Relaxed crystal structures

YPd2As2 (I4/mmm), relaxed in PBE:
{"group": "I4/mmm", "cell": {"a": 4.227, "c": 10.57}, "sites": [["Y", "2a", 0, 0, 0], ["Pd", "4d", 0, 0.5, 0.25], ["As", "4e", 0, 0, 0.3827]]}

YPd2Cd3 (P6/mmm), relaxed in PBE:
{"group": "P6/mmm", "cell": {"a": 5.629, "c": 4.609}, "sites": [["Y", "1a", 0, 0, 0], ["Pd", "2c", "1/3", "2/3", 0], ["Cd", "3g", 0.5, 0, 0.5]]}

YMg3Pd2 (P6/mmm), relaxed in PBE:
{"group": "P6/mmm", "cell": {"a": 5.699, "c": 4.337}, "sites": [["Y", "1a", 0, 0, 0], ["Pd", "2c", "1/3", "2/3", 0], ["Mg", "3g", 0.5, 0, 0.5]]}

YPd2Cu3 (P6/mmm), relaxed in PBE:
{"group": "P6/mmm", "cell": {"a": 5.1, "c": 4.323}, "sites": [["Y", "1a", 0, 0, 0], ["Pd", "2c", "1/3", "2/3", 0], ["Cu", "3g", 0.5, 0, 0.5]]}

YPd3Pt2 (P6/mmm), relaxed in PBE:
{"group": "P6/mmm", "cell": {"a": 5.312, "c": 4.476}, "sites": [["Y", "1a", 0, 0, 0], ["Pt", "2c", "1/3", "2/3", 0], ["Pd", "3g", 0.5, 0, 0.5]]}
